Relaxed crystal structures

CsZn4AsP2 (P4/mmm), relaxed in HSE06:
{"group": "P4/mmm", "cell": {"a": 4.131, "c": 10.577}, "sites": [["Cs", "1a", 0, 0, 0], ["Zn", "4i", 0, 0.5, 0.3432], ["As", "1b", 0, 0, 0.5], ["P", "2h", 0.5, 0.5, 0.2239]]}

CsZn4As3 (P4/mmm), relaxed in HSE06:
{"group": "P4/mmm", "cell": {"a": 4.209, "c": 10.736}, "sites": [["Cs", "1a", 0, 0, 0], ["Zn", "4i", 0, 0.5, 0.3472], ["As", "1b", 0, 0, 0.5], ["As", "2h", 0.5, 0.5, 0.2207]]}

Zn3As2 (Pn-3m), relaxed in HSE06:
{"group": "Pn-3m", "origin": 2, "cell": {"a": 5.899}, "sites": [["As", "4b", 0, 0, 0], ["Zn", "6d", 0.25, 0.75, 0.75]]}

Zn3As2 (P42/nmc), relaxed in HSE06:
{"group": "P4_2/nmc", "origin": 1, "cell": {"a": 4.186, "c": 11.751}, "sites": [["Zn", "2a", 0, 0, 0], ["Zn", "4c", 0, 0, 0.2717], ["As", "4d", 0, 0.5, 0.1209]]}

Zn3As2 (P-4m2), no spin, relaxed in HSE06:
{"group": "P-4m2", "cell": {"a": 4.112, "c": 6.041}, "sites": [["Zn", "1a", 0, 0, 0], ["Zn", "1c", 0.5, 0.5, 0.5], ["Zn", "1d", 0, 0, 0.5], ["As", "2g", 0, 0.5, 0.2479]]}

Zn3As2 (P42/nmc), relaxed in HSE06:
{"group": "P4_2/nmc", "origin": 1, "cell": {"a": 4.17, "c": 23.632}, "sites": [["Zn", "2a", 0, 0, 0], ["Zn", "2b", 0, 0, 0.5], ["Zn", "4c", 0, 0, 0.1258], ["Zn", "4c", 0, 0, 0.2611], ["As", "4d", 0, 0.5, 0.0631], ["As", "4d", 0, 0.5, 0.3145]]}

Zn3As2 (P-4m2), relaxed in HSE06:
{"group": "P-4m2", "cell": {"a": 4.164, "c": 23.691}, "sites": [["Zn", "1a", 0, 0, 0], ["Zn", "2e", 0, 0, 0.1257], ["Zn", "2f", 0.5, 0.5, 0.1256], ["Zn", "2e", 0, 0, 0.2515], ["Zn", "2e", 0, 0, 0.3865], ["Zn", "2f", 0.5, 0.5, 0.3648], ["Zn", "1c", 0.5, 0.5, 0.5], ["As", "2g", 0, 0.5, 0.0624], ["As", "2g", 0, 0.5, 0.811], ["As", "2g", 0, 0.5, 0.3113], ["As", "2g", 0, 0.5, 0.5601]]}

Zn3As2 (Aea2), relaxed in HSE06:
{"group": "Aea2", "cell": {"a": 23.821, "b": 5.907, "c": 5.882}, "sites": [["Zn", "4a", 0, 0, 0], ["Zn", "4a", 0, 0, 0.4839], ["Zn", "8b", 0.1253, 0.0068, 0.0084], ["Zn", "8b", 0.23, 0.0733, 0.5688], ["As", "8b", 0.0628, 0.2384, 0.7379], ["As", "8b", 0.1841, 0.2537, 0.2486]]}

Zn3As2 (R3m), relaxed in r2SCAN:
{"group": "R3m", "cell": {"a": 4.092, "c": 20.983}, "sites": [["As", "3a", 0, 0, 0], ["As", "3a", 0, 0, 0.5001], ["Zn", "3a", 0, 0, 0.1443], ["Zn", "3a", 0, 0, 0.3823], ["Zn", "3a", 0, 0, 0.6156]]}

Zn3As2 (I-42d), relaxed in HSE06:
{"group": "I-42d", "cell": {"a": 5.928, "c": 11.687}, "sites": [["Zn", "4a", 0, 0, 0], ["Zn", "8c", 0, 0, 0.2488], ["As", "8d", 0.2501, 0.25, 0.125]]}
